Relaxed point defects in Zr3Rh4Si4 (Immm)

Each is one defect in a periodic cell, named by the atoms that it adds and removes. Nearby atoms may have rearranged, and its site needn't be the most stable one. Unless it was free, the lattice is the bulk crystal's, which may come from another functional.

One Zr vacancy (Rh20Si20Zr14), relaxed in r2SCAN:
54
Lattice="6.5147 3.4121 5.7988 -6.5147 3.4121 5.7988 0 -13.6485 -3.8659" pbc="T T T"
Si 0 -12.353 -1.937
Si 0 -8.106 -1.931
Si -2.852 -10.228 -0.011
Zr 0 -10.242 0.009
Si 2.852 -10.228 -0.011
Zr -1.594 -6.824 0
Zr 1.594 -6.824 0
Zr 0 -3.406 -0.009
Rh -2.269 -8.858 1.905
Rh 2.269 -8.858 1.905
Si -3.68 -6.828 1.933
Si 3.68 -6.828 1.933
Si 0 -5.542 1.931
Rh -2.255 -4.793 1.933
Rh 2.255 -4.793 1.933
Rh -2.269 -2.03 1.926
Rh 2.269 -2.03 1.926
Si 0 -1.295 1.937
Si 0 -8.155 1.972
Zr -1.611 -0.007 3.843
Zr 1.611 -0.007 3.843
Rh -4.245 -8.206 3.873
Rh 4.245 -8.206 3.873
Zr -1.598 -6.858 3.865
Zr 1.598 -6.858 3.865
Rh -4.26 -5.444 3.866
Rh 4.26 -5.444 3.866
Si -2.835 -3.409 3.866
Zr 0 -3.432 3.869
Si 2.835 -3.409 3.866
Rh -4.246 -1.379 3.894
Rh 4.246 -1.379 3.894
Rh -4.264 1.382 3.892
Rh 4.264 1.382 3.892
Si 0 -5.548 5.816
Rh -2.244 -4.785 5.785
Rh 2.244 -4.785 5.785
Rh -2.244 -2.039 5.813
Rh 2.244 -2.039 5.813
Si 0 -1.276 5.782
Si -3.663 -0.008 5.81
Si 3.663 -0.008 5.81
Si 0 1.313 5.827
Rh -2.251 2.03 5.773
Rh 2.251 2.03 5.773
Zr -4.904 3.42 5.821
Zr 4.904 3.42 5.821
Zr 0 -3.393 7.728
Zr -1.598 0.034 7.733
Zr 1.598 0.034 7.733
Si -2.693 3.412 7.732
Si 2.693 3.412 7.732
Si 0 1.331 9.625
Si 0 5.511 9.637

One Rh vacancy (Rh19Si20Zr15), relaxed in r2SCAN:
54
Lattice="6.5147 3.4121 5.7988 -6.5147 3.4121 5.7988 0 -13.6485 -3.8659" pbc="T T T"
Si 0 -12.35 -1.931
Si 0.002 -8.129 -1.936
Zr 0.022 -10.255 -0.01
Si -2.821 -10.198 0.019
Si 2.849 -10.221 0.011
Zr -1.625 -6.884 0.021
Zr 1.61 -6.859 0.011
Zr 0.012 -3.422 0.001
Zr -4.862 -10.169 1.932
Rh 2.274 -8.855 1.936
Si -0.03 -8.165 1.939
Si -3.729 -6.897 1.933
Si 3.696 -6.818 1.932
Si 0.006 -5.562 1.927
Rh -2.271 -4.859 1.931
Rh 2.264 -4.793 1.93
Rh -2.236 -2.061 1.938
Rh 2.285 -2.021 1.929
Si 0.023 -1.29 1.915
Zr -1.623 -6.881 3.844
Zr -0.012 -3.412 3.826
Rh 4.271 1.383 3.825
Rh -4.257 -8.2 3.889
Rh 4.264 -8.205 3.857
Zr 1.618 -6.845 3.855
Rh -4.255 -5.449 3.85
Rh 4.248 -5.428 3.9
Si -2.835 -3.417 3.861
Si 2.828 -3.389 3.853
Rh -4.254 -1.387 3.868
Rh 4.272 -1.394 3.905
Zr -1.592 -0.001 3.866
Zr 1.62 -0.002 3.872
Rh -4.228 1.386 3.865
Si -0.013 -5.541 5.773
Rh -2.249 -4.79 5.776
Rh 2.238 -4.782 5.772
Rh -2.263 -2.012 5.798
Rh 2.248 -2.037 5.813
Si -0.001 -1.301 5.796
Si -3.674 0.036 5.796
Si 3.699 -0.004 5.803
Si -0.005 1.336 5.797
Rh 2.287 2.019 5.797
Rh -2.258 2.161 5.793
Zr 4.929 3.41 5.8
Zr -0.01 -3.418 7.739
Zr -1.594 0.011 7.73
Zr 1.604 0.009 7.728
Si -2.807 3.432 7.716
Si 2.856 3.402 7.734
Zr 0.044 3.381 7.773
Si 0.002 1.281 9.69
Si 0.024 5.533 9.685

One Si vacancy (Rh20Si19Zr15), relaxed in r2SCAN:
54
Lattice="6.5147 3.4121 5.7988 -6.5147 3.4121 5.7988 0 -13.6485 -3.8659" pbc="T T T"
Si 0 -8.094 -1.933
Si -2.849 -10.249 0.018
Zr 0 -10.155 0.012
Si 2.849 -10.249 0.018
Zr -1.603 -6.798 0.003
Zr 1.603 -6.798 0.003
Zr 0 -3.398 0.039
Rh -2.241 -8.849 1.915
Rh 2.241 -8.849 1.915
Si 0 -8.101 1.944
Si -3.69 -6.816 1.93
Si 3.69 -6.816 1.93
Rh -2.269 -4.795 1.936
Rh 2.269 -4.795 1.936
Rh -2.287 -2.033 1.932
Rh 2.287 -2.033 1.932
Si 0 -1.316 1.937
Si 0 -5.524 1.951
Zr 0 -3.401 3.833
Zr -1.591 0.061 3.779
Zr 1.591 0.061 3.779
Rh -4.239 -8.212 3.868
Rh 4.239 -8.212 3.868
Zr -1.613 -6.84 3.88
Zr 1.613 -6.84 3.88
Rh -4.285 -5.466 3.882
Rh 4.285 -5.466 3.882
Si -2.845 -3.426 3.868
Si 2.845 -3.426 3.868
Rh -4.251 -1.368 3.862
Rh 4.251 -1.368 3.862
Rh -4.277 1.392 3.901
Rh 4.277 1.392 3.901
Si 0 -1.259 5.745
Si 0 -5.523 5.831
Rh -2.26 -4.793 5.806
Rh 2.26 -4.793 5.806
Rh -2.24 -2.028 5.782
Rh 2.24 -2.028 5.782
Si -3.657 -0.013 5.79
Si 3.657 -0.013 5.79
Si 0 1.322 5.753
Rh -2.26 2.043 5.804
Rh 2.26 2.043 5.804
Zr -4.923 3.464 5.891
Zr 4.923 3.464 5.891
Zr 0 -3.332 7.681
Zr -1.591 0.007 7.721
Zr 1.591 0.007 7.721
Si -2.802 3.434 7.737
Zr 0 3.431 7.748
Si 2.802 3.434 7.737
Si 0 1.32 9.665
Si 0 5.557 9.711
